Relaxed structures from a DFT study of Na on Ga's site at the threading mixed (a+c) dislocation in GaN (P63mc)

They can include metastable forms and reference structures, such as a clean host or a free molecule. Learned potentials proposed many of the starting structures, and made any amorphous part.

The defect in the dipole's cell (Ga335N336Na), relaxed in r2SCAN:
672
Lattice="19.2073 -19.3712 2.4399 18.9034 19.3712 -3.2153 0 0 10.3674" pbc="T T T"
N 21.717 9.214 -1.767
N 16.972 11.993 -1.826
N 23.348 11.993 -1.78
N 20.185 11.982 -1.73
N 15.529 14.841 -1.676
N 18.765 14.766 -1.599
N 21.946 14.76 -1.607
Ga 28.042 7.45 -1.512
Ga 13.685 10.167 -1.545
Ga 15.3 7.292 -1.374
Ga 26.454 10.162 -1.37
N 20.651 17.535 -1.392
N 17.477 17.571 -1.375
Ga 16.902 10.116 -1.252
Ga 15.362 12.941 -1.255
Ga 24.914 7.425 -1.204
Ga 23.306 10.157 -1.171
Ga 24.948 12.914 -1.174
Ga 26.618 4.718 -1.138
Ga 18.55 7.349 -1.134
Ga 21.759 7.387 -1.084
Ga 20.123 10.13 -1.131
Ga 18.592 12.894 -1.086
Ga 21.789 12.904 -1.066
Ga 20.332 4.613 -0.92
Ga 23.507 4.649 -0.949
Ga 17.193 15.697 -0.925
Ga 20.39 15.671 -0.897
Ga 28.595 2.091 -0.809
Ga 22.293 1.868 -0.655
Ga 25.451 1.918 -0.72
Ga 19.106 18.452 -0.667
Ga 35.37 0.999 -0.582
Ga 32.223 1.268 -0.59
Ga 19.135 1.825 -0.638
Ga 30.339 -0.507 -0.508
Ga 27.343 -0.799 -0.397
N 32.568 4.783 -0.375
N 7.085 4.637 -0.275
Ga 12.852 0.538 -0.129
Ga 34.174 3.793 -0.103
N 10.361 4.573 -0.108
N 8.862 7.387 -0.065
Ga 9.89 0.841 0.036
Ga 29.397 -3.474 0.126
Ga 3.585 0.92 0.073
Ga 6.744 0.912 0.051
N 10.525 10.191 0.09
N 12.124 7.318 0.226
Ga 16.784 -3.799 0.304
Ga 5.451 3.694 0.272
Ga 8.662 3.663 0.337
N 29.553 4.801 0.259
N 31.388 -4.291 0.416
N 13.733 4.402 0.414
N 27.98 7.472 0.427
N 13.737 10.16 0.432
Ga 7.211 6.465 0.453
Ga 11.934 3.574 0.562
Ga 10.432 6.411 0.643
N 15.335 7.278 0.6
N 26.409 10.184 0.574
Ga 31.315 -6.28 0.746
N 12.203 -4.773 0.722
Ga 31.188 4.086 0.713
N 24.892 7.419 0.741
N 16.927 10.121 0.715
N 15.401 12.965 0.717
Ga 15.395 -6.587 0.825
N 26.592 4.693 0.804
N 18.569 7.33 0.829
N 20.123 10.134 0.826
N 23.283 10.167 0.779
N 24.902 12.946 0.774
N 10.645 -7.438 0.882
N 17.126 4.504 0.923
Ga 29.606 6.608 0.878
N 21.761 7.375 0.87
Ga 12.086 9.2 0.874
N 18.59 12.915 0.874
N 21.763 12.928 0.888
N 20.358 4.582 1.039
N 23.517 4.626 1.001
Ga 13.679 6.288 1.026
N 17.178 15.73 1.037
N 33.51 -1.65 1.099
N 28.646 2.014 1.14
Ga 28.02 9.275 1.058
Ga 13.733 12.01 1.111
N 20.353 15.707 1.058
N 7.556 -7.388 1.24
Ga 13.844 -4.06 1.179
N 25.481 1.884 1.236
Ga 15.287 9.165 1.207
Ga 12.277 -6.584 1.331
N 9.232 -4.668 1.27
Ga 33.14 -3.534 1.342
N 32.248 1.337 1.347
N 16.005 1.641 1.342
N 19.161 1.782 1.32
N 22.323 1.836 1.302
Ga 26.502 6.535 1.307
Ga 24.883 9.249 1.343
N 19.062 18.495 1.288
N 30.303 -0.52 1.414
N 35.374 1.032 1.376
Ga 28.192 3.841 1.395
Ga 16.955 6.397 1.408
Ga 18.517 9.197 1.42
Ga 16.954 11.974 1.397
Ga 10.694 -9.24 1.497
N 6.174 -4.609 1.508
N 27.338 -0.826 1.543
Ga 20.191 6.45 1.548
Ga 23.371 6.481 1.515
Ga 21.723 9.224 1.464
Ga 20.173 11.973 1.496
Ga 23.351 11.99 1.454
Ga 15.517 14.795 1.49
N 11.206 -1.987 1.563
N 21.065 -0.963 1.634
N 24.219 -0.92 1.585
Ga 15.589 3.516 1.573
Ga 18.744 14.741 1.613
Ga 21.928 14.745 1.621
N 8.068 -1.851 1.691
N 14.761 -1.366 1.695
N 17.893 -1.055 1.707
Ga 18.803 3.653 1.734
Ga 25.13 3.741 1.664
Ga 9.169 -6.505 1.782
Ga 10.835 -3.823 1.849
N 4.911 -1.833 1.78
Ga 35.165 -0.851 1.813
N 12.832 0.568 1.8
Ga 21.991 3.7 1.754
N 34.145 3.868 1.83
Ga 17.454 17.538 1.848
Ga 20.624 17.514 1.834
N 22.996 -3.71 1.9
N 26.168 -3.671 1.893
Ga 32.115 -0.584 1.919
Ga 27.139 1.053 1.948
N 19.854 -3.749 1.996
N 29.333 -3.502 2.012
N 3.606 0.942 2.028
N 6.767 0.938 2.005
N 9.903 0.881 1.987
Ga 23.956 0.954 2.011
Ga 30.362 1.479 2.017
N 23.076 -14.726 2.132
N 24.803 -6.467 2.129
Ga 7.778 -3.709 2.142
Ga 17.662 0.833 2.09
Ga 20.795 0.912 2.055
N 19.911 -14.716 2.204
N 24.827 -11.975 2.247
N 23.264 -9.231 2.243
N 21.612 -6.49 2.164
N 16.762 -3.882 2.24
Ga 14.654 0.579 2.242
Ga 33.86 2.015 2.151
N 5.473 3.716 2.23
N 21.631 -11.982 2.269
N 20.089 -9.249 2.349
N 26.48 -9.21 2.299
N 28.047 -6.426 2.258
Ga 4.65 -3.692 2.275
Ga 22.695 -1.839 2.343
Ga 25.853 -1.788 2.307
Ga 29.007 -1.629 2.267
N 8.691 3.697 2.299
N 16.79 -14.652 2.398
N 18.476 -11.968 2.434
N 18.467 -6.54 2.358
Ga 19.541 -1.883 2.417
Ga 12.88 -1.4 2.402
Ga 9.713 -1.003 2.389
N 7.228 6.478 2.412
Ga 16.385 -2.035 2.521
Ga 3.365 -0.924 2.515
Ga 6.534 -0.931 2.465
N 11.966 3.596 2.519
N 31.064 3.762 2.527
Ga 19.63 -18.446 2.56
N 16.934 -9.258 2.613
Ga 24.62 -4.591 2.607
N 10.466 6.427 2.609
Ga 21.485 -15.682 2.74
N 31.379 -6.341 2.737
Ga 21.466 -4.626 2.659
Ga 27.839 -4.522 2.65
Ga 11.568 1.7 2.716
Ga 5.223 1.849 2.726
Ga 8.393 1.817 2.732
N 15.334 -11.936 2.753
Ga 23.226 -7.377 2.815
N 15.336 -6.56 2.764
Ga 18.376 -4.686 2.841
Ga 2.058 1.847 2.757
N 29.545 6.542 2.816
N 12.119 9.196 2.846
Ga 18.349 -15.665 2.858
Ga 20.065 -12.916 2.946
Ga 23.224 -12.91 2.854
Ga 21.693 -10.156 2.929
Ga 24.869 -10.132 2.897
Ga 20.081 -7.413 2.934
Ga 26.431 -7.338 2.86
Ga 7.102 4.608 2.946
Ga 32.673 4.685 2.873
Ga 28.082 -10.121 3.025
N 13.786 -9.24 3.008
N 13.725 -3.777 2.997
N 13.739 6.296 3.004
N 27.972 9.244 2.999
Ga 18.55 -10.163 3.114
Ga 29.678 -7.29 3.125
Ga 10.365 4.53 3.105
N 13.732 12.074 3.066
Ga 16.94 -12.882 3.184
N 12.203 -11.894 3.198
Ga 16.963 -7.441 3.226
Ga 8.845 7.366 3.151
N 15.314 9.172 3.177
N 12.214 -6.527 3.27
Ga 15.313 -4.722 3.32
N 33.167 -3.557 3.33
N 28.096 3.745 3.334
N 26.448 6.49 3.251
N 24.856 9.232 3.289
Ga 10.469 10.169 3.307
Ga 15.412 -10.143 3.445
N 10.637 -9.206 3.438
N 16.982 6.38 3.373
Ga 12.083 7.299 3.436
N 18.531 9.196 3.381
N 21.717 9.214 3.417
N 16.968 12 3.363
N 23.349 11.993 3.404
N 15.539 3.521 3.516
Ga 29.696 4.749 3.503
N 20.181 6.427 3.505
N 23.338 6.45 3.465
N 20.186 11.981 3.454
N 15.564 14.855 3.474
Ga 13.83 -12.8 3.596
Ga 31.558 -4.593 3.57
N 25.066 3.687 3.61
Ga 13.765 4.419 3.648
N 18.787 14.762 3.574
N 21.954 14.759 3.574
Ga 13.839 -7.445 3.666
N 9.108 -6.463 3.725
N 18.765 3.622 3.692
N 21.943 3.657 3.708
Ga 28.042 7.45 3.671
Ga 13.682 10.17 3.66
N 10.738 -3.739 3.784
N 35.119 -0.824 3.765
Ga 15.3 7.292 3.812
Ga 26.454 10.162 3.813
N 20.656 17.537 3.79
N 17.487 17.58 3.811
Ga 12.266 -10.106 3.867
N 32.093 -0.592 3.857
N 27.075 0.991 3.908
Ga 16.9 10.118 3.934
Ga 15.349 12.947 3.938
Ga 12.352 -4.728 3.968
N 17.614 0.79 4.039
N 20.742 0.862 4.009
N 23.895 0.901 3.967
N 30.294 1.345 3.956
Ga 26.617 4.719 4.045
Ga 18.55 7.35 4.05
Ga 24.914 7.425 3.979
Ga 23.306 10.157 4.013
Ga 24.949 12.914 4.009
Ga 10.711 -7.417 4.127
N 7.71 -3.659 4.088
N 33.847 2.086 4.099
Ga 17.082 4.556 4.136
Ga 21.759 7.388 4.1
Ga 20.123 10.129 4.053
Ga 18.594 12.892 4.101
Ga 21.791 12.904 4.118
N 4.597 -3.651 4.225
N 28.936 -1.723 4.215
N 14.616 0.549 4.175
Ga 23.505 4.651 4.233
N 22.639 -1.891 4.297
N 25.798 -1.844 4.264
Ga 33.473 -1.753 4.302
N 12.825 -1.326 4.338
N 9.653 -0.951 4.348
Ga 20.331 4.614 4.263
Ga 17.263 15.702 4.277
Ga 20.407 15.672 4.289
N 19.488 -1.939 4.371
N 6.475 -0.884 4.42
Ga 28.593 2.088 4.371
N 19.645 -18.421 4.515
Ga 7.583 -7.387 4.481
Ga 9.262 -4.692 4.514
N 16.382 -2.115 4.471
N 3.313 -0.881 4.469
Ga 19.133 1.826 4.545
Ga 22.29 1.869 4.528
Ga 25.445 1.923 4.458
Ga 19.121 18.46 4.521
N 21.408 -4.669 4.61
N 24.574 -4.631 4.566
N 27.77 -4.591 4.6
Ga 35.348 0.976 4.588
Ga 32.209 1.25 4.586
Ga 15.982 1.717 4.564
N 21.498 -15.662 4.693
Ga 6.167 -4.624 4.744
Ga 30.311 -0.526 4.674
N 11.504 1.784 4.673
N 2.008 1.887 4.71
N 5.177 1.888 4.68
N 8.352 1.864 4.688
N 18.348 -15.64 4.807
N 23.229 -12.897 4.808
N 23.196 -7.398 4.77
N 26.415 -7.365 4.822
N 18.295 -4.745 4.785
Ga 11.153 -2.073 4.797
Ga 24.191 -0.884 4.812
Ga 27.315 -0.787 4.772
N 32.574 4.786 4.808
N 20.054 -12.904 4.895
N 21.673 -10.157 4.879
N 24.867 -10.135 4.854
N 20.031 -7.435 4.881
Ga 8.037 -1.884 4.918
Ga 14.732 -1.283 4.933
Ga 17.872 -0.993 4.929
Ga 21.038 -0.923 4.861
N 7.082 4.632 4.908
N 28.093 -10.136 4.988
Ga 4.883 -1.854 5.008
N 16.909 -12.862 5.124
N 18.511 -10.165 5.058
N 29.672 -7.339 5.083
Ga 22.968 -3.678 5.127
Ga 26.139 -3.641 5.11
Ga 29.299 -3.524 5.126
Ga 12.851 0.538 5.055
Ga 34.172 3.783 5.079
N 10.361 4.57 5.076
N 8.853 7.373 5.118
N 16.893 -7.474 5.168
Ga 19.838 -3.71 5.229
Ga 9.889 0.84 5.22
Ga 6.742 0.911 5.235
Ga 18.11 -17.502 5.275
N 15.193 -4.814 5.257
Ga 3.58 0.919 5.256
N 10.496 10.152 5.278
Ga 19.959 -14.755 5.44
Ga 23.11 -14.755 5.361
N 15.355 -10.162 5.386
Ga 21.608 -6.466 5.395
Ga 24.778 -6.442 5.352
N 31.022 -4.46 5.352
N 29.552 4.808 5.441
N 12.123 7.31 5.409
N 13.762 -12.844 5.535
Ga 21.659 -11.994 5.502
Ga 24.835 -11.986 5.473
Ga 23.266 -9.223 5.473
Ga 26.462 -9.208 5.518
Ga 27.996 -6.397 5.469
Ga 16.782 -3.798 5.488
Ga 5.448 3.692 5.456
Ga 8.66 3.662 5.52
Ga 16.861 -14.706 5.638
Ga 20.113 -9.242 5.586
N 13.763 -7.481 5.606
Ga 18.486 -6.512 5.599
N 13.734 4.399 5.599
Ga 7.206 6.458 5.638
N 27.98 7.474 5.611
N 13.741 10.153 5.626
Ga 18.526 -11.988 5.673
Ga 11.934 3.573 5.746
N 12.203 -10.137 5.806
Ga 10.43 6.408 5.826
N 15.337 7.275 5.785
N 26.409 10.184 5.758
Ga 16.981 -9.268 5.855
N 12.203 -4.773 5.906
Ga 31.19 4.097 5.888
N 24.892 7.42 5.925
N 16.927 10.121 5.899
N 15.387 12.978 5.9
Ga 15.4 -11.973 5.994
Ga 15.394 -6.587 6.009
Ga 31.215 -6.355 5.966
N 26.591 4.696 5.986
N 18.569 7.331 6.013
Ga 12.086 9.198 6.049
N 20.123 10.133 6.009
N 23.283 10.167 5.962
N 24.903 12.946 5.958
N 10.645 -7.438 6.066
N 17.126 4.503 6.107
Ga 29.607 6.613 6.062
N 21.76 7.376 6.054
N 18.59 12.915 6.059
N 21.763 12.927 6.071
N 20.358 4.582 6.223
N 23.515 4.628 6.184
Ga 13.679 6.287 6.209
Ga 28.02 9.276 6.242
N 17.221 15.729 6.229
N 20.369 15.707 6.242
Ga 13.843 -9.27 6.252
N 33.535 -1.6 6.262
N 28.649 2.021 6.322
Ga 13.663 12.065 6.259
Ga 12.272 -11.932 6.441
N 7.557 -7.388 6.423
Ga 13.843 -4.06 6.364
N 25.473 1.895 6.417
Ga 15.282 9.169 6.387
Ga 12.277 -6.584 6.515
N 9.233 -4.667 6.453
N 35.382 1.059 6.546
N 32.251 1.343 6.525
N 16.005 1.641 6.526
N 19.16 1.782 6.504
N 22.32 1.837 6.486
Ga 26.502 6.538 6.491
Ga 24.883 9.25 6.527
N 19.079 18.501 6.472
N 30.308 -0.519 6.601
Ga 28.194 3.849 6.574
Ga 16.955 6.397 6.591
Ga 18.516 9.198 6.603
Ga 21.722 9.224 6.647
Ga 16.939 11.979 6.571
Ga 23.351 11.99 6.638
Ga 10.694 -9.24 6.681
N 6.176 -4.609 6.691
N 11.206 -1.986 6.746
N 27.297 -0.785 6.721
Ga 20.19 6.451 6.732
Ga 23.37 6.483 6.699
Ga 20.172 11.971 6.68
Ga 15.541 14.795 6.734
Ga 33.519 -3.4 6.81
N 21.062 -0.963 6.818
N 24.21 -0.917 6.768
Ga 15.588 3.516 6.756
Ga 25.127 3.748 6.848
Ga 18.765 14.738 6.809
Ga 21.937 14.743 6.807
N 8.069 -1.85 6.875
N 14.76 -1.366 6.879
N 17.892 -1.055 6.891
Ga 18.802 3.653 6.918
Ga 21.99 3.701 6.938
Ga 9.169 -6.505 6.965
Ga 10.835 -3.823 7.033
N 28.958 -3.371 6.99
N 4.914 -1.832 6.963
Ga 35.204 -0.801 7.005
N 12.832 0.569 6.984
N 34.144 3.873 7.013
Ga 17.472 17.542 7.033
Ga 20.633 17.514 7.02
N 22.991 -3.709 7.084
N 26.148 -3.665 7.078
Ga 32.12 -0.561 7.113
Ga 27.128 1.086 7.134
N 18.058 -17.457 7.227
N 19.853 -3.749 7.18
N 3.608 0.944 7.211
N 6.767 0.94 7.189
N 9.903 0.883 7.171
Ga 20.794 0.913 7.239
Ga 23.953 0.959 7.195
Ga 30.377 1.523 7.208
N 23.073 -14.729 7.315
N 21.61 -6.49 7.347
N 24.797 -6.467 7.312
Ga 7.779 -3.709 7.326
Ga 17.661 0.833 7.274
Ga 33.863 2.022 7.337
N 19.905 -14.722 7.388
N 24.824 -11.979 7.431
N 23.26 -9.233 7.427
N 28.034 -6.424 7.442
N 16.761 -3.882 7.424
Ga 28.949 -1.532 7.441
Ga 14.653 0.579 7.426
N 5.474 3.719 7.414
N 21.629 -11.984 7.452
N 20.087 -9.25 7.533
N 26.474 -9.218 7.481
N 18.466 -6.54 7.542
Ga 4.655 -3.692 7.458
Ga 22.69 -1.837 7.528
Ga 25.838 -1.778 7.492
N 8.691 3.699 7.483
N 16.786 -14.658 7.581
N 18.474 -11.971 7.617
Ga 19.539 -1.883 7.601
Ga 12.88 -1.399 7.586
Ga 9.714 -1.002 7.573
Ga 6.535 -0.93 7.648
N 7.232 6.485 7.598
Ga 19.622 -18.449 7.742
Ga 16.385 -2.035 7.705
Ga 3.371 -0.921 7.699
N 11.965 3.598 7.703
N 31.06 3.756 7.701
N 16.934 -9.258 7.797
Ga 21.462 -4.627 7.844
Ga 24.603 -4.597 7.798
N 10.466 6.43 7.793
Ga 21.482 -15.685 7.923
N 15.336 -11.936 7.936
N 15.336 -6.56 7.948
N 31.325 -6.477 7.867
Ga 27.772 -4.561 7.89
Ga 11.567 1.702 7.9
Ga 8.393 1.819 7.916
Ga 2.062 1.85 7.941
Ga 5.225 1.851 7.91
Ga 18.343 -15.674 8.039
Ga 23.221 -12.912 8.038
Ga 23.223 -7.38 7.999
Ga 26.427 -7.35 8.039
Ga 18.374 -4.686 8.025
N 29.545 6.54 8
N 12.122 9.197 8.026
Ga 20.062 -12.92 8.13
Ga 21.69 -10.158 8.112
Ga 24.865 -10.136 8.081
Ga 20.079 -7.414 8.118
Ga 7.104 4.612 8.131
Ga 32.671 4.681 8.058
Ga 28.071 -10.14 8.213
N 13.786 -9.24 8.191
Na 31.109 -4.2 8.21
N 13.725 -3.778 8.181
N 13.738 6.297 8.188
N 27.972 9.243 8.183
Ga 18.549 -10.165 8.298
Ga 29.701 -7.322 8.312
Ga 10.364 4.533 8.288
Ga 8.851 7.377 8.337
N 13.739 12.072 8.255
Ga 16.939 -12.886 8.367
N 12.205 -11.893 8.381
Ga 16.963 -7.442 8.41
N 26.448 6.489 8.435
N 15.317 9.171 8.361
N 12.214 -6.527 8.454
Ga 15.313 -4.722 8.504
N 28.095 3.744 8.515
N 24.856 9.232 8.473
Ga 10.493 10.193 8.49
Ga 15.412 -10.143 8.629
N 10.638 -9.206 8.622
N 16.982 6.379 8.557
N 23.339 6.449 8.649
Ga 12.082 7.301 8.618
N 18.533 9.194 8.565
N 33.334 -3.427 8.654
N 15.539 3.521 8.699
Ga 29.695 4.747 8.689
N 20.182 6.426 8.689
Ga 13.833 -12.799 8.78
Ga 13.839 -7.445 8.85
N 25.068 3.684 8.795
Ga 13.764 4.42 8.831
N 9.109 -6.463 8.908
N 18.766 3.621 8.877
N 21.944 3.656 8.892
N 10.739 -3.738 8.968
N 35.172 -0.767 8.95
N 32.124 -0.562 9.041
Ga 12.267 -10.106 9.051
N 27.086 0.985 9.095
N 30.302 1.361 9.142
Ga 12.352 -4.728 9.152
N 17.616 0.79 9.223
N 20.745 0.862 9.193
N 23.9 0.9 9.151
Ga 10.711 -7.417 9.311
N 7.712 -3.658 9.271
N 33.86 2.1 9.286
Ga 17.082 4.556 9.319
N 4.603 -3.651 9.409
N 25.822 -1.842 9.447
N 28.994 -1.738 9.399
N 14.617 0.549 9.359
N 22.65 -1.89 9.482
Ga 33.538 -1.69 9.509
N 12.826 -1.326 9.521
N 9.654 -0.95 9.532
N 19.492 -1.939 9.555
N 6.478 -0.883 9.603
N 19.648 -18.415 9.698
Ga 7.583 -7.387 9.665
Ga 9.263 -4.692 9.698
N 16.384 -2.115 9.655
N 3.32 -0.88 9.653
Ga 15.984 1.717 9.748
N 21.421 -4.667 9.794
N 24.608 -4.626 9.752
N 27.89 -4.554 9.837
N 21.5 -15.659 9.876
Ga 6.171 -4.625 9.928
N 11.505 1.785 9.857
N 2.015 1.891 9.894
N 5.181 1.891 9.864
N 8.354 1.866 9.872
N 18.351 -15.632 9.988
N 23.231 -12.893 9.992
N 24.874 -10.127 10.039
N 23.206 -7.392 9.954
N 26.439 -7.349 10.004
N 18.3 -4.744 9.969
Ga 11.154 -2.073 9.98
Ga 21.045 -0.924 10.045
Ga 24.203 -0.885 10
N 20.055 -12.9 10.079
N 21.677 -10.154 10.063
N 20.035 -7.433 10.065
Ga 8.039 -1.884 10.102
Ga 14.733 -1.283 10.117
Ga 17.875 -0.993 10.113
N 18.513 -10.163 10.242
N 28.105 -10.117 10.18
Ga 4.888 -1.854 10.192
N 16.909 -12.86 10.308
N 29.732 -7.284 10.3
Ga 22.983 -3.677 10.315
Ga 26.171 -3.628 10.313
N 16.894 -7.474 10.352
N 15.195 -4.814 10.441
Ga 19.845 -3.71 10.414
Ga 18.119 -17.489 10.46
Ga 23.112 -14.752 10.545
Ga 24.792 -6.439 10.539
Ga 19.961 -14.751 10.623
N 15.355 -10.163 10.57
Ga 21.614 -6.465 10.58
N 13.76 -12.847 10.72
Ga 21.661 -11.991 10.686
Ga 24.838 -11.981 10.658
Ga 23.271 -9.219 10.657
Ga 26.47 -9.198 10.706
Ga 28.028 -6.397 10.667
Ga 16.862 -14.703 10.822
Ga 20.115 -9.24 10.77
N 13.764 -7.481 10.789
Ga 18.488 -6.512 10.782
Ga 18.526 -11.986 10.857
N 12.203 -10.137 10.99
Ga 16.981 -9.268 11.039
Ga 15.399 -11.974 11.179
Ga 13.843 -9.27 11.436
Ga 12.272 -11.932 11.625
N 18.074 -17.44 12.413
